Relaxed crystal structures

ThOs2Ge2 (I4/mmm), relaxed in r2SCAN:
{"group": "I4/mmm", "cell": {"a": 4.302, "c": 9.935}, "sites": [["Th", "2a", 0, 0, 0], ["Os", "4d", 0, 0.5, 0.25], ["Ge", "4e", 0, 0, 0.3699]]}

Th2IrGe2 (C2/m), relaxed in r2SCAN:
{"group": "C2/m", "cell": {"a": 10.985, "b": 4.25, "c": 11.852, "beta": 121.91}, "sites": [["Th", "4i", 0.0504, 0, 0.3551], ["Th", "4i", 0.194, 0, 0.1163], ["Ir", "4i", 0.2545, 0, 0.6903], ["Ge", "4i", 0.366, 0, 0.4256], ["Ge", "4i", 0.4767, 0, 0.1295]]}

La2IrGe2 (C2/m), relaxed in r2SCAN:
{"group": "C2/m", "cell": {"a": 11.452, "b": 4.394, "c": 11.04, "beta": 120.42}, "sites": [["La", "4i", -0.0076, 0, 0.3375], ["La", "4i", 0.1665, 0, 0.1046], ["Ir", "4i", 0.2842, 0, 0.6192], ["Ge", "4i", 0.3321, 0, 0.4225], ["Ge", "4i", 0.4843, 0, 0.1441]]}

Th2HfGe2 (P4/mbm), relaxed in r2SCAN:
{"group": "P4/mbm", "cell": {"a": 7.443, "c": 4.39}, "sites": [["Hf", "2a", 0, 0, 0], ["Th", "4h", 0.1777, 0.6777, 0.5], ["Ge", "4g", 0.3711, 0.8711, 0]]}

Th2OsGe2 (C2/m), relaxed in r2SCAN:
{"group": "C2/m", "cell": {"a": 11.092, "b": 4.226, "c": 11.325, "beta": 119.24}, "sites": [["Th", "4i", 0.0707, 0, 0.3588], ["Th", "4i", 0.2096, 0, 0.11], ["Os", "4i", 0.2518, 0, 0.7008], ["Ge", "4i", 0.3742, 0, 0.4184], ["Ge", "4i", 0.497, 0, 0.1164]]}

Th2RuGe2 (C2/m), relaxed in r2SCAN:
{"group": "C2/m", "cell": {"a": 11.079, "b": 4.201, "c": 11.269, "beta": 118.78}, "sites": [["Th", "4i", 0.0703, 0, 0.3582], ["Th", "4i", 0.21, 0, 0.1097], ["Ru", "4i", 0.2516, 0, 0.7047], ["Ge", "4i", 0.3738, 0, 0.4187], ["Ge", "4i", 0.4966, 0, 0.1158]]}

Th2PtGe2 (P63/mmc), relaxed in r2SCAN:
{"group": "P6_3/mmc", "cell": {"a": 4.358, "c": 14.962}, "sites": [["Th", "4f", "1/3", "2/3", 0.1184], ["Pt", "2b", 0, 0, 0.25], ["Ge", "2a", 0, 0, 0], ["Ge", "2d", "1/3", "2/3", 0.75]]}

Th2PtGe2 (P63mc), relaxed in r2SCAN:
{"group": "P6_3mc", "cell": {"a": 4.385, "c": 14.703}, "sites": [["Th", "2b", "1/3", "2/3", 0], ["Th", "2b", "1/3", "2/3", 0.2638], ["Pt", "2a", 0, 0, 0.1173], ["Ge", "2a", 0, 0, 0.3868], ["Ge", "2b", "1/3", "2/3", 0.6445]]}

Th2PtGe2 (P-4m2), relaxed in r2SCAN:
{"group": "P-4m2", "cell": {"a": 4.446, "c": 6.478}, "sites": [["Pt", "1a", 0, 0, 0], ["Ge", "2g", 0, 0.5, 0.2361], ["Th", "2g", 0, 0.5, 0.7123]]}

Th2IrGe2 (C2/m), relaxed in PBEsol:
{"group": "C2/m", "cell": {"a": 10.67, "b": 4.315, "c": 10.865, "beta": 117.92}, "sites": [["Th", "4i", 0.0119, 0, 0.3344], ["Th", "4i", 0.1906, 0, 0.1191], ["Ir", "4i", 0.2741, 0, 0.6728], ["Ge", "4i", 0.3486, 0, 0.4478], ["Ge", "4i", 0.4734, 0, 0.1176]]}

Th2PaGe2 (P4/mbm), relaxed in r2SCAN:
{"group": "P4/mbm", "cell": {"a": 7.827, "c": 4.152}, "sites": [["Pa", "2a", 0, 0, 0], ["Th", "4h", 0.1801, 0.6801, 0.5], ["Ge", "4g", 0.3783, 0.8783, 0]]}
